Relaxed structures from a DFT study of P substituting for Si at the coincidence interface of Si-terminated CoSi2(111) with N-terminated WC-type TaN(0001)

They can include metastable forms and reference structures, such as a clean host or a free molecule. Learned potentials proposed many of the starting structures, and made any amorphous part.

A periodic cell (Co35N48PSi69Ta36), relaxed in r2SCAN with the first 45 atoms held:
189
Lattice="9.3964 3.255 0 -7.5171 6.51 0 -0.7754 0.2275 25.0582" pbc="T T T"
Ta 1.243 6.477 20.294
Ta -1.62 7.061 20.345
Ta -4.402 7.584 20.32
Ta 0.317 9.251 20.282
Ta 0.34 1.654 20.4
Ta -2.516 2.176 20.389
Ta 5.021 3.206 20.403
Ta 2.19 3.766 20.399
Ta -0.641 4.386 20.411
Ta -3.502 4.877 20.402
Ta -6.312 5.417 20.385
Ta 4.037 5.917 20.4
N -1.221 1.073 21.616
N 5.325 4.849 21.649
N 1.466 8.096 21.562
N -2.223 3.815 21.657
N -5.101 4.271 21.656
N -0.349 6.086 21.668
N -5.903 7.038 21.727
N -1.121 8.677 21.718
N 3.455 2.626 21.77
N 0.604 3.313 21.799
N 2.375 5.402 21.755
N -3.159 6.54 21.75
Si 0.085 7.573 22.545
Si -4.241 7.507 22.83
Si 1.646 4.193 22.98
Si -0.588 0.895 23.198
Si -2.207 4.074 23.346
Si 5.314 4.475 23.313
Si 3.679 7.435 23.266
Co -2.213 6.383 23.612
Co -6.064 6.495 23.664
Co 6.92 2.899 23.793
Co 3.489 3.047 23.754
Co 1.75 6.306 23.801
Co -0.223 3.015 23.899
Co -4.011 3.235 24.411
Si -0.274 5.268 24.539
Si -4.089 5.486 24.519
Si 1.522 8.485 24.531
Si -2.158 1.924 24.7
Si 1.625 2.029 24.684
Si 3.479 5.184 24.723
Si -2.314 8.387 24.719
Si -1.393 6.028 0.99
Si 2.331 6.047 1.035
Si -5.221 6.067 0.993
Si 0.401 9.254 1.05
Si 0.461 2.78 1.109
Si 4.197 2.789 1.097
Si 6.044 5.931 1.458
Co -3.307 4.918 1.702
Co 0.445 4.959 1.788
Co 2.314 8.223 1.768
Co -1.423 1.642 1.897
Co 2.338 1.675 1.869
Co 4.142 4.917 1.942
Co -1.47 8.164 1.875
Si -1.411 3.862 2.636
Si -3.333 7.07 2.627
Si 0.446 7.118 2.595
Si 4.159 7.146 2.636
Si 0.464 0.596 2.65
Si 2.272 3.839 2.674
Si 6.06 3.793 2.711
Si -3.326 4.927 4.093
Si 0.427 4.928 4.125
Si 2.32 8.217 4.119
Si -1.47 1.652 4.198
Si 2.295 1.685 4.172
Si 4.155 4.93 4.225
Si -1.459 8.192 4.178
Co -1.457 3.818 4.927
Co -3.354 7.099 4.912
Co 0.461 7.112 4.874
Co 4.197 7.133 4.925
Co 0.419 0.612 4.962
Co 2.271 3.837 4.98
Co 6.03 3.849 5.002
Si -1.439 6.025 5.552
Si -5.235 6.035 5.725
Si 2.317 6.029 5.696
Si 0.417 9.275 5.686
Si 0.414 2.757 5.785
Si 4.157 2.763 5.756
Si 6.045 6.016 5.759
Si -1.464 3.784 7.204
Si 0.467 7.147 7.154
Si 4.151 7.113 7.203
Si -3.406 7.176 7.191
Si 0.382 0.627 7.259
Si 2.296 3.817 7.254
Si 6.018 3.858 7.287
Co -1.459 6.07 7.785
Co 2.345 6.01 8.027
Co 0.397 9.273 7.989
Co 4.125 2.766 8.14
Co -5.284 6.047 8.078
Co -3.38 2.787 8.158
Co 0.412 2.77 8.232
Si -3.308 5.026 8.369
Si 0.376 5.008 8.446
Si -1.496 8.151 8.76
Si 2.239 8.158 8.79
Si -1.494 1.616 8.865
Si 4.146 4.892 8.896
Si 2.296 1.656 8.958
Si -1.485 5.868 10.062
P 2.247 5.84 10.243
Si 0.346 9.116 10.218
Si -5.41 5.988 10.349
Si 4.14 2.668 10.432
Si 5.996 5.717 10.41
Si 0.408 2.356 10.522
Co -3.421 4.715 10.473
Co 0.409 4.586 10.578
Co 2.037 7.87 11.133
Co -1.462 8.001 11.069
Co -1.531 1.384 11.196
Co 4.008 4.99 11.404
Co 2.422 1.516 11.496
Si -1.634 3.733 11.574
Si -3.263 6.655 11.592
Si 4.224 7.216 11.645
Si 0.187 6.516 11.686
Si 5.976 3.632 11.972
Si 1.908 3.786 12.203
Si -7.461 6.591 12.263
N 5.282 4.769 13.144
N 1.614 8.239 13.137
N -1.293 8.746 13.098
N -1.206 1.046 13.169
N 3.23 2.696 13.211
N -2.121 3.805 13.24
N 2.478 5.257 13.202
N -6.057 7.078 13.174
N -5.01 4.312 13.297
N -0.282 6.018 13.263
N -3.156 6.471 13.281
N 0.658 3.291 13.372
Ta -2.515 2.152 14.492
Ta 4.933 3.205 14.528
Ta -3.443 4.855 14.536
Ta 4.065 5.905 14.516
Ta 1.288 6.532 14.506
Ta -1.584 7.076 14.508
Ta -4.44 7.583 14.517
Ta 0.281 9.208 14.511
Ta 0.291 1.662 14.588
Ta -0.62 4.369 14.56
Ta -6.25 5.406 14.558
Ta 2.173 3.783 14.7
N -1.281 1.087 16.011
N -2.201 3.782 16.011
N -5.019 4.312 16.013
N 5.306 4.861 16.003
N 2.508 5.434 16.045
N -0.316 5.982 16.002
N -3.148 6.499 15.998
N -5.974 7.052 16.03
N 1.56 8.136 15.999
N -1.279 8.677 15.995
N 3.428 2.68 16.057
N 0.6 3.258 16.09
Ta 1.239 6.509 17.432
Ta -1.586 7.046 17.431
Ta -4.403 7.577 17.45
Ta 0.295 9.222 17.422
Ta 0.291 1.626 17.479
Ta -2.525 2.168 17.453
Ta 4.999 3.247 17.458
Ta 2.178 3.791 17.506
Ta -0.652 4.342 17.475
Ta -3.463 4.869 17.458
Ta -6.277 5.415 17.451
Ta 4.064 5.957 17.465
N 1.552 8.133 18.843
N -1.262 1.102 18.881
N 3.444 2.702 18.904
N 0.607 3.266 18.927
N -2.215 3.805 18.918
N -5.042 4.326 18.909
N 5.314 4.864 18.911
N 2.495 5.409 18.893
N -0.34 5.975 18.869
N -3.155 6.492 18.88
N -5.977 7.041 18.897
N -1.267 8.673 18.864

A periodic cell (Co35N48PSi69Ta36), relaxed in r2SCAN with the first 45 atoms held:
189
Lattice="9.3964 3.255 0 -7.5171 6.51 0 -0.7754 0.2275 25.0582" pbc="T T T"
Ta 1.243 6.477 20.294
Ta -1.62 7.061 20.345
Ta -4.402 7.584 20.32
Ta 0.317 9.251 20.282
Ta 0.34 1.654 20.4
Ta -2.516 2.176 20.389
Ta 5.021 3.206 20.403
Ta 2.19 3.766 20.399
Ta -0.641 4.386 20.411
Ta -3.502 4.877 20.402
Ta -6.312 5.417 20.385
Ta 4.037 5.917 20.4
N -1.221 1.073 21.616
N 5.325 4.849 21.649
N 1.466 8.096 21.562
N -2.223 3.815 21.657
N -5.101 4.271 21.656
N -0.349 6.086 21.668
N -5.903 7.038 21.727
N -1.121 8.677 21.718
N 3.455 2.626 21.77
N 0.604 3.313 21.799
N 2.375 5.402 21.755
N -3.159 6.54 21.75
Si 0.085 7.573 22.545
Si -4.241 7.507 22.83
Si 1.646 4.193 22.98
Si -0.588 0.895 23.198
Si -2.207 4.074 23.346
Si 5.314 4.475 23.313
Si 3.679 7.435 23.266
Co -2.213 6.383 23.612
Co -6.064 6.495 23.664
Co 6.92 2.899 23.793
Co 3.489 3.047 23.754
Co 1.75 6.306 23.801
Co -0.223 3.015 23.899
Co -4.011 3.235 24.411
Si -0.274 5.268 24.539
Si -4.089 5.486 24.519
Si 1.522 8.485 24.531
Si -2.158 1.924 24.7
Si 1.625 2.029 24.684
Si 3.479 5.184 24.723
Si -2.314 8.387 24.719
Si -1.375 6.046 0.993
Si -5.202 6.089 0.994
Si 2.356 6.07 1.035
Si 0.488 2.808 1.104
Si 4.225 2.809 1.092
Si 0.427 9.276 1.05
Si 6.088 5.964 1.461
Co -3.289 4.945 1.708
Co 0.472 4.989 1.792
Co 2.338 8.242 1.773
Co -1.385 1.673 1.894
Co 2.37 1.705 1.865
Co 4.182 4.946 1.931
Co -1.436 8.186 1.877
Si 0.503 0.623 2.629
Si -1.377 3.902 2.637
Si -3.299 7.101 2.625
Si 0.478 7.144 2.619
Si 4.191 7.172 2.644
Si 6.103 3.823 2.692
Si 2.308 3.876 2.656
Si -3.272 4.985 4.101
Si 0.482 4.996 4.136
Si 2.374 8.251 4.125
Si -1.394 1.732 4.192
Si 2.369 1.743 4.169
Si 4.233 4.992 4.215
Si -1.382 8.244 4.185
Co 0.489 0.659 4.918
Co -1.401 3.909 4.921
Co -3.264 7.153 4.904
Co 0.516 7.163 4.914
Co 4.256 7.174 4.937
Co 2.348 3.917 4.952
Co 6.122 3.922 4.966
Si 0.483 2.83 5.716
Si 4.241 2.833 5.694
Si -5.152 6.094 5.669
Si -1.373 6.085 5.662
Si 2.378 6.088 5.74
Si 0.498 9.334 5.684
Si -3.266 2.838 5.761
Si 0.478 0.689 7.211
Si -1.347 3.912 7.213
Si 2.387 3.951 7.244
Si 6.156 3.962 7.234
Si -3.25 7.248 7.184
Si 0.541 7.19 7.211
Si 4.248 7.175 7.226
Co 0.52 2.848 8.043
Co 4.291 2.906 8.009
Co -5.158 6.148 7.965
Co -1.344 6.121 7.955
Co 0.494 9.361 7.98
Co 2.394 6.107 8.089
Co -3.24 2.848 8.153
Si -3.25 5.09 8.459
Si -1.31 1.728 8.846
Si 2.43 1.808 8.771
Si 0.51 5.017 8.81
Si -1.381 8.271 8.768
Si 2.379 8.28 8.784
Si 4.238 5.047 8.898
Si -5.103 6.12 10.2
Si -1.354 6.139 10.223
Si 0.442 9.26 10.189
Si 0.586 2.856 10.311
Si 4.397 2.955 10.257
Si 6.215 5.824 10.398
Si 2.353 6.092 10.4
Co -3.247 4.845 10.589
Co 2.627 1.874 11.06
Co 0.376 4.995 11.111
Co -1.36 8.292 11.146
Co 2.331 8.386 11.098
Co -1.094 1.51 11.232
Co 4.327 5.026 11.393
Si -3.188 6.908 11.593
Si 4.309 7.28 11.591
P 0.917 0.677 11.7
Si -1.515 3.805 11.661
Si 0.444 7.149 11.962
Si 2.063 3.782 12.244
Si 6.468 3.805 12.232
N 5.309 4.774 13.146
N 1.486 8.061 13.114
N -1.296 8.736 13.119
N -1.412 1.053 13.168
N 3.265 2.696 13.234
N -0.232 5.987 13.158
N 0.691 3.264 13.346
N -2.15 3.794 13.266
N -5.027 4.307 13.271
N 2.489 5.233 13.27
N -3.187 6.52 13.258
N -6.091 7.041 13.274
Ta 4.929 3.2 14.532
Ta -3.462 4.87 14.523
Ta -6.313 5.377 14.512
Ta 4.06 5.905 14.514
Ta 1.285 6.464 14.542
Ta -1.582 7.045 14.487
Ta -4.451 7.572 14.533
Ta 0.287 9.19 14.511
Ta 0.226 1.635 14.555
Ta -2.547 2.18 14.552
Ta -0.621 4.355 14.552
Ta 2.168 3.758 14.724
N -1.299 1.079 16.018
N -2.213 3.793 16.02
N -5.038 4.313 15.998
N 5.29 4.854 16.022
N -0.328 5.961 16.008
N -3.156 6.492 15.993
N -6.004 7.037 16.009
N 1.542 8.117 15.995
N -1.283 8.658 15.993
N 3.425 2.669 16.069
N 0.577 3.239 16.083
N 2.505 5.412 16.068
Ta -6.289 5.408 17.439
Ta 1.231 6.498 17.44
Ta -1.594 7.038 17.428
Ta -4.415 7.567 17.447
Ta 0.286 9.213 17.422
Ta 0.28 1.616 17.471
Ta -2.535 2.164 17.466
Ta 4.992 3.238 17.462
Ta 2.17 3.779 17.513
Ta -0.66 4.334 17.476
Ta -3.475 4.867 17.454
Ta 4.056 5.953 17.469
N 1.548 8.129 18.842
N -1.265 1.098 18.881
N 3.44 2.696 18.906
N 0.601 3.26 18.926
N -2.221 3.805 18.918
N -5.049 4.325 18.907
N 5.308 4.86 18.914
N 2.492 5.402 18.895
N -0.346 5.97 18.87
N -3.16 6.489 18.878
N -5.983 7.036 18.892
N -1.271 8.667 18.865

A slab (Co35N48PSi69Ta36), relaxed in r2SCAN with the first 45 atoms held:
189
Lattice="9.3964 3.255 0 -7.5171 6.51 0 0 0 36.38" pbc="T T F"
Ta 7.834 2.741 13.385
Ta 1.243 6.477 13.397
Ta -1.62 7.061 13.447
Ta -4.402 7.584 13.423
Ta 0.34 1.654 13.502
Ta 5.021 3.206 13.506
Ta 2.19 3.766 13.502
Ta -0.641 4.386 13.514
Ta -3.502 4.877 13.504
Ta 6.88 5.431 13.491
Ta 4.037 5.917 13.502
Ta 3.084 8.672 13.487
N -1.221 1.073 14.719
N 1.466 8.096 14.665
N -2.223 3.815 14.759
N 5.325 4.849 14.752
N -0.349 6.086 14.77
N -5.903 7.038 14.83
N 4.295 7.526 14.759
N -1.121 8.677 14.821
N 3.455 2.626 14.873
N 0.604 3.313 14.901
N 2.375 5.402 14.858
N -3.159 6.54 14.853
Si 0.085 7.573 15.648
Si -4.241 7.507 15.932
Si 1.646 4.193 16.083
Si -0.588 0.895 16.301
Si -2.207 4.074 16.448
Si 5.314 4.475 16.415
Si 3.679 7.435 16.369
Co -2.213 6.383 16.715
Co -6.064 6.495 16.767
Co 6.92 2.899 16.895
Co 3.489 3.047 16.857
Co 1.75 6.306 16.904
Co -0.223 3.015 17.001
Co 5.385 6.49 17.513
Si -0.274 5.268 17.642
Si -4.089 5.486 17.621
Si 1.522 8.485 17.634
Si -2.158 1.924 17.802
Si 5.203 1.877 17.822
Si 1.625 2.029 17.787
Si 3.479 5.184 17.825
N 1.542 0.548 6.513
N 6.242 2.172 6.504
N 3.427 2.716 6.516
N 0.609 3.262 6.521
N -2.211 3.803 6.524
N 8.124 4.349 6.513
N 5.307 4.887 6.523
N 2.492 5.427 6.514
N -0.333 5.969 6.508
N -3.156 6.511 6.512
N 4.364 7.598 6.52
N 1.545 8.142 6.5
Ta 3.112 1.079 7.578
Ta 0.295 1.626 7.587
Ta 7.812 2.709 7.565
Ta 4.995 3.249 7.584
Ta 2.177 3.793 7.588
Ta -0.644 4.336 7.591
Ta -3.465 4.875 7.593
Ta 6.874 5.423 7.594
Ta 4.058 5.961 7.593
Ta 1.237 6.503 7.567
Ta -1.587 7.045 7.571
Ta 3.113 8.675 7.578
N 1.546 0.539 9.144
N 6.243 2.166 9.133
N 3.429 2.708 9.148
N 8.127 4.347 9.145
N 2.493 5.414 9.145
N -0.334 5.957 9.137
N -3.154 6.499 9.143
N 1.551 8.132 9.128
N 0.609 3.253 9.155
N -2.212 3.794 9.158
N 5.308 4.878 9.156
N 4.368 7.585 9.152
Ta 7.815 2.714 10.536
Ta 1.236 6.502 10.54
Ta -1.587 7.046 10.549
Ta 3.113 1.078 10.553
Ta 0.297 1.63 10.57
Ta 4.996 3.251 10.568
Ta 2.177 3.79 10.571
Ta -0.647 4.337 10.576
Ta -3.468 4.873 10.576
Ta 6.873 5.427 10.578
Ta 4.056 5.958 10.578
Ta 3.114 8.674 10.558
N 1.54 0.534 12.001
N -1.255 1.105 11.991
N 6.249 2.165 11.977
N 3.439 2.707 12.006
N 0.612 3.267 12.024
N -2.214 3.808 12.03
N 5.311 4.867 12.024
N 2.49 5.401 11.996
N -0.342 5.971 11.979
N -3.158 6.495 11.992
N 4.35 7.582 12.02
N 1.55 8.13 11.952
Si -2.169 6.252 19.15
Si 7.143 2.968 19.21
Si -5.999 6.287 19.152
Si 1.558 6.27 19.193
Si -0.305 3.005 19.266
Si 3.428 3.01 19.25
Si 5.277 6.146 19.615
Co -4.085 5.13 19.863
Co 1.534 8.438 19.933
Co 1.574 1.892 20.03
Co 5.276 1.871 20.04
Co -0.326 5.187 19.954
Co 3.376 5.136 20.095
Co 7.212 5.126 20.058
Si -0.299 0.811 20.794
Si -2.176 4.091 20.783
Si 1.505 4.06 20.808
Si -4.098 7.282 20.79
Si -0.329 7.336 20.777
Si 3.385 7.361 20.783
Si 5.301 4.008 20.851
Si 1.549 1.892 22.336
Si 5.301 1.881 22.347
Si -4.091 5.145 22.26
Si -0.333 5.162 22.299
Si 1.541 8.415 22.287
Si 3.413 5.143 22.378
Si 7.181 5.141 22.361
Co -0.334 0.805 23.086
Co -2.218 4.073 23.067
Co 1.529 4.063 23.096
Co 5.296 4.056 23.122
Co -4.095 7.291 23.078
Co -0.322 7.323 23.074
Co 3.425 7.337 23.069
Si -0.347 2.978 23.849
Si -2.206 6.233 23.841
Si 1.548 6.239 23.847
Si 5.3 6.242 23.845
Si 3.41 2.959 23.854
Si 7.185 2.972 23.856
Si -5.978 6.234 23.851
Si -0.337 0.805 25.39
Si -2.215 4.058 25.383
Si 1.542 4.058 25.388
Si 5.302 4.054 25.412
Si -4.09 7.313 25.389
Si -0.329 7.315 25.383
Si 3.422 7.321 25.385
Co -0.334 2.973 26.15
Co -2.207 6.228 26.143
Co 1.546 6.228 26.148
Co 5.301 6.229 26.149
Co 3.418 2.972 26.155
Co 7.185 2.969 26.155
Co -5.973 6.235 26.151
Si 1.544 1.884 26.943
Si 5.307 1.882 26.937
Si -4.09 5.144 26.926
Si -0.335 5.141 26.934
Si 3.425 5.144 26.936
Si 7.179 5.14 26.932
Si 1.551 8.4 26.936
Si -0.347 2.966 28.431
Si 3.435 2.965 28.433
Si 1.547 6.241 28.43
Si 7.184 2.972 28.457
Si -2.193 6.218 28.454
Si 5.285 6.217 28.46
Si -5.974 6.25 28.46
Co 1.543 1.937 29.239
Co 5.297 1.887 29.227
Co -4.092 5.143 29.207
Co -0.289 5.118 29.231
Co 3.383 5.116 29.233
Co 7.187 5.147 29.221
Co 1.548 8.389 29.226
Si -0.333 0.796 29.876
Si -2.217 4.066 29.858
P 1.545 4.058 29.883
Si 5.306 4.062 29.871
Si -4.097 7.304 29.865
Si -0.341 7.311 29.873
Si 3.434 7.313 29.862

A slab (Co35N48PSi69Ta36), relaxed in r2SCAN with the first 45 atoms held:
189
Lattice="9.3964 3.255 0 -7.5171 6.51 0 0 0 36.38" pbc="T T F"
Ta 7.834 2.741 13.385
Ta 1.243 6.477 13.397
Ta -1.62 7.061 13.447
Ta -4.402 7.584 13.423
Ta 0.34 1.654 13.502
Ta 5.021 3.206 13.506
Ta 2.19 3.766 13.502
Ta -0.641 4.386 13.514
Ta -3.502 4.877 13.504
Ta 6.88 5.431 13.491
Ta 4.037 5.917 13.502
Ta 3.084 8.672 13.487
N -1.221 1.073 14.719
N 1.466 8.096 14.665
N -2.223 3.815 14.759
N 5.325 4.849 14.752
N -0.349 6.086 14.77
N -5.903 7.038 14.83
N 4.295 7.526 14.759
N -1.121 8.677 14.821
N 3.455 2.626 14.873
N 0.604 3.313 14.901
N 2.375 5.402 14.858
N -3.159 6.54 14.853
Si 0.085 7.573 15.648
Si -4.241 7.507 15.932
Si 1.646 4.193 16.083
Si -0.588 0.895 16.301
Si -2.207 4.074 16.448
Si 5.314 4.475 16.415
Si 3.679 7.435 16.369
Co -2.213 6.383 16.715
Co -6.064 6.495 16.767
Co 6.92 2.899 16.895
Co 3.489 3.047 16.857
Co 1.75 6.306 16.904
Co -0.223 3.015 17.001
Co 5.385 6.49 17.513
Si -0.274 5.268 17.642
Si -4.089 5.486 17.621
Si 1.522 8.485 17.634
Si -2.158 1.924 17.802
Si 5.203 1.877 17.822
Si 1.625 2.029 17.787
Si 3.479 5.184 17.825
N 1.542 0.548 6.512
N 6.242 2.172 6.504
N 3.427 2.716 6.515
N 0.609 3.262 6.521
N -2.211 3.803 6.524
N 8.124 4.349 6.513
N 5.307 4.887 6.522
N 2.492 5.427 6.513
N -0.334 5.969 6.507
N -3.156 6.51 6.511
N 4.364 7.598 6.519
N 1.545 8.142 6.5
Ta 3.112 1.078 7.578
Ta 0.295 1.626 7.586
Ta 7.812 2.709 7.564
Ta 4.995 3.249 7.584
Ta 2.177 3.792 7.587
Ta -0.644 4.336 7.591
Ta -3.465 4.875 7.592
Ta 6.874 5.423 7.594
Ta 4.058 5.961 7.593
Ta 1.237 6.503 7.567
Ta -1.587 7.045 7.571
Ta 3.113 8.674 7.578
N 1.546 0.539 9.144
N 6.243 2.166 9.133
N 3.429 2.708 9.148
N 8.127 4.347 9.144
N 2.493 5.413 9.145
N -0.334 5.957 9.137
N -3.154 6.499 9.143
N 1.551 8.132 9.128
N 0.609 3.253 9.154
N -2.212 3.794 9.157
N 5.308 4.878 9.156
N 4.368 7.585 9.152
Ta 7.815 2.714 10.536
Ta 1.236 6.502 10.54
Ta -1.587 7.046 10.549
Ta 3.113 1.078 10.553
Ta 0.297 1.63 10.57
Ta 4.996 3.251 10.568
Ta 2.177 3.79 10.571
Ta -0.647 4.337 10.576
Ta -3.468 4.873 10.576
Ta 6.873 5.427 10.578
Ta 4.056 5.958 10.577
Ta 3.114 8.674 10.558
N 1.54 0.534 12.001
N -1.255 1.105 11.991
N 6.249 2.165 11.976
N 3.439 2.707 12.006
N 0.612 3.267 12.024
N -2.214 3.808 12.03
N 5.311 4.867 12.024
N 2.49 5.401 11.996
N -0.342 5.971 11.979
N -3.158 6.495 11.992
N 4.35 7.582 12.02
N 1.55 8.13 11.952
Si -2.167 6.252 19.149
Si 3.428 3.012 19.249
Si 7.144 2.969 19.21
Si -5.998 6.289 19.152
Si 1.559 6.272 19.192
Si -0.304 3.007 19.267
Si 5.278 6.146 19.615
Co -4.083 5.13 19.862
Co 1.535 8.441 19.932
Co 1.574 1.895 20.032
Co 5.277 1.873 20.038
Co -0.323 5.187 19.956
Co 3.375 5.136 20.095
Co 7.213 5.127 20.058
Si -0.298 0.814 20.796
Si 5.301 4.01 20.849
Si -2.174 4.092 20.784
Si 1.506 4.06 20.816
Si -4.098 7.284 20.787
Si -0.328 7.337 20.776
Si 3.386 7.362 20.78
Si 1.549 1.895 22.337
Si 5.303 1.883 22.343
Si -4.087 5.145 22.258
Si -0.331 5.163 22.301
Si 1.543 8.419 22.286
Si 3.41 5.142 22.377
Si 7.184 5.144 22.362
Co -0.333 0.81 23.091
Co -2.213 4.074 23.071
Co 1.527 4.062 23.109
Co 5.297 4.057 23.118
Co -4.093 7.292 23.073
Co -0.32 7.326 23.071
Co 3.427 7.338 23.065
Si -5.976 6.234 23.843
Si -2.203 6.236 23.834
Si 1.55 6.242 23.842
Si 5.301 6.243 23.837
Si -0.346 2.979 23.875
Si 3.413 2.959 23.85
Si 7.185 2.975 23.852
Si -0.337 0.81 25.392
Si -2.206 4.062 25.381
Si 1.54 4.055 25.402
Si 5.301 4.057 25.408
Si -4.089 7.312 25.381
Si -0.326 7.319 25.38
Si 3.426 7.32 25.379
Co -5.976 6.233 26.14
Co -2.207 6.233 26.136
Co 1.551 6.227 26.139
Co 5.31 6.237 26.139
Co -0.336 2.973 26.2
Co 3.421 2.97 26.151
Co 7.186 2.972 26.152
Si 1.564 1.877 26.923
Si 5.306 1.887 26.933
Si 3.434 5.145 26.927
Si 7.165 5.131 26.915
Si -4.092 5.151 26.918
Si -0.33 5.167 26.913
Si 1.549 8.391 26.931
P -0.333 2.976 28.42
Si -5.991 6.242 28.447
Si -2.208 6.225 28.445
Si 1.551 6.206 28.445
Si 5.327 6.244 28.447
Si 3.42 2.977 28.453
Si 7.192 2.978 28.454
Co -2.151 1.921 29.2
Co 1.487 1.924 29.208
Co 5.307 1.887 29.215
Co -0.331 5.077 29.199
Co 3.458 5.149 29.212
Co -4.106 5.168 29.202
Co 1.54 8.37 29.216
Si -0.332 0.745 29.919
Si -2.258 4.089 29.909
Si 1.598 4.09 29.916
Si 5.342 4.072 29.855
Si -4.12 7.339 29.854
Si -0.336 7.275 29.856
Si 3.431 7.314 29.86

A slab (Co35N48PSi69Ta36), relaxed in r2SCAN with the first 45 atoms held:
189
Lattice="9.3964 3.255 0 -7.5171 6.51 0 0 0 36.38" pbc="T T F"
Ta 7.834 2.741 13.385
Ta 1.243 6.477 13.397
Ta -1.62 7.061 13.447
Ta -4.402 7.584 13.423
Ta 0.34 1.654 13.502
Ta 5.021 3.206 13.506
Ta 2.19 3.766 13.502
Ta -0.641 4.386 13.514
Ta -3.502 4.877 13.504
Ta 6.88 5.431 13.491
Ta 4.037 5.917 13.502
Ta 3.084 8.672 13.487
N -1.221 1.073 14.719
N 1.466 8.096 14.665
N -2.223 3.815 14.759
N 5.325 4.849 14.752
N -0.349 6.086 14.77
N -5.903 7.038 14.83
N 4.295 7.526 14.759
N -1.121 8.677 14.821
N 3.455 2.626 14.873
N 0.604 3.313 14.901
N 2.375 5.402 14.858
N -3.159 6.54 14.853
Si 0.085 7.573 15.648
Si -4.241 7.507 15.932
Si 1.646 4.193 16.083
Si -0.588 0.895 16.301
Si -2.207 4.074 16.448
Si 5.314 4.475 16.415
Si 3.679 7.435 16.369
Co -2.213 6.383 16.715
Co -6.064 6.495 16.767
Co 6.92 2.899 16.895
Co 3.489 3.047 16.857
Co 1.75 6.306 16.904
Co -0.223 3.015 17.001
Co 5.385 6.49 17.513
Si -0.274 5.268 17.642
Si -4.089 5.486 17.621
Si 1.522 8.485 17.634
Si -2.158 1.924 17.802
Si 5.203 1.877 17.822
Si 1.625 2.029 17.787
Si 3.479 5.184 17.825
N 1.542 0.548 6.512
N 6.242 2.172 6.504
N 3.427 2.716 6.516
N 0.609 3.262 6.521
N -2.211 3.803 6.524
N 8.124 4.349 6.513
N 5.307 4.887 6.523
N 2.492 5.427 6.514
N -0.333 5.969 6.507
N -3.156 6.51 6.512
N 4.364 7.598 6.519
N 1.545 8.142 6.5
Ta 3.112 1.078 7.578
Ta 0.295 1.626 7.587
Ta 7.812 2.709 7.564
Ta 4.995 3.249 7.584
Ta 2.177 3.792 7.587
Ta -0.644 4.336 7.591
Ta -3.465 4.875 7.592
Ta 6.874 5.423 7.594
Ta 4.058 5.961 7.593
Ta 1.237 6.503 7.567
Ta -1.587 7.045 7.571
Ta 3.113 8.674 7.578
N 1.546 0.539 9.144
N 6.243 2.166 9.133
N 3.429 2.708 9.148
N 8.127 4.347 9.144
N 2.493 5.413 9.145
N -0.334 5.957 9.137
N -3.154 6.499 9.143
N 1.551 8.132 9.128
N 0.609 3.253 9.155
N -2.212 3.794 9.157
N 5.308 4.878 9.156
N 4.368 7.585 9.152
Ta 7.815 2.714 10.536
Ta 1.236 6.502 10.54
Ta -1.587 7.046 10.549
Ta 3.113 1.078 10.553
Ta 0.297 1.63 10.57
Ta 4.996 3.251 10.568
Ta 2.177 3.79 10.571
Ta -0.647 4.336 10.576
Ta -3.468 4.873 10.576
Ta 6.873 5.427 10.578
Ta 4.056 5.958 10.577
Ta 3.114 8.674 10.558
N 1.54 0.534 12.001
N -1.255 1.105 11.991
N 6.249 2.165 11.976
N 3.439 2.707 12.006
N 0.612 3.267 12.024
N -2.214 3.808 12.03
N 5.311 4.867 12.024
N 2.49 5.401 11.996
N -0.342 5.971 11.979
N -3.158 6.495 11.992
N 4.35 7.582 12.02
N 1.55 8.13 11.952
Si -2.169 6.252 19.149
Si 3.427 3.012 19.249
Si 7.142 2.969 19.21
Si -5.999 6.288 19.152
Si 1.558 6.27 19.192
Si -0.307 3.006 19.265
Si 5.274 6.146 19.615
Co -4.084 5.131 19.864
Co 1.534 8.438 19.932
Co 1.572 1.894 20.029
Co 5.275 1.874 20.04
Co -0.327 5.187 19.955
Co 3.373 5.137 20.097
Co 7.209 5.126 20.058
Si -0.3 0.812 20.79
Si -2.177 4.09 20.785
Si 1.503 4.061 20.811
Si -4.1 7.284 20.786
Si -0.33 7.337 20.775
Si 3.385 7.362 20.786
Si 5.297 4.01 20.854
Si 1.546 1.894 22.333
Si 5.299 1.884 22.345
Si -4.088 5.145 22.26
Si -0.335 5.165 22.298
Si 1.539 8.416 22.285
Si 7.173 5.14 22.362
Si 3.408 5.152 22.38
Co -0.339 0.805 23.081
Co -2.215 4.068 23.073
Co 1.524 4.067 23.1
Co 5.284 4.058 23.128
Co -4.095 7.293 23.071
Co -0.325 7.326 23.071
Co 3.426 7.347 23.075
Si -2.203 6.23 23.835
Si 5.298 6.244 23.847
Si 1.548 6.251 23.845
Si -0.346 2.975 23.853
Si 3.402 2.959 23.858
Si 7.174 2.973 23.852
Si -5.979 6.242 23.852
Si -0.373 0.788 25.37
Si -2.196 4.043 25.391
Si 5.271 4.048 25.422
Si 1.54 4.099 25.381
Si -4.062 7.295 25.364
Si -0.333 7.318 25.381
Si 3.427 7.348 25.391
Co -2.2 6.216 26.139
Co 1.551 6.253 26.146
Co -0.292 2.946 26.161
Co 3.366 2.943 26.167
Co 7.162 2.969 26.154
Co 5.3 6.232 26.151
Co -5.975 6.291 26.159
P 1.538 1.888 26.913
Si 5.29 1.879 26.941
Si -0.322 5.139 26.935
Si 3.417 5.141 26.936
Si 7.183 5.142 26.934
Si -4.094 5.15 26.926
Si 1.543 8.414 26.941
Si -2.212 6.227 28.446
Si -0.364 2.991 28.468
Si 3.446 2.989 28.471
Si 7.175 2.974 28.455
Si -5.976 6.202 28.468
Si 1.545 6.236 28.45
Si 5.3 6.232 28.456
Co 1.54 1.889 29.118
Co 5.302 1.883 29.23
Co -4.093 5.143 29.213
Co -0.334 5.148 29.225
Co 3.425 5.147 29.224
Co 7.175 5.144 29.223
Co 1.54 8.4 29.23
Si -0.33 0.811 29.861
Si 1.543 4.049 29.859
Si -2.215 4.062 29.884
Si 5.301 4.056 29.892
Si -4.106 7.319 29.857
Si -0.336 7.314 29.886
Si 3.423 7.314 29.887
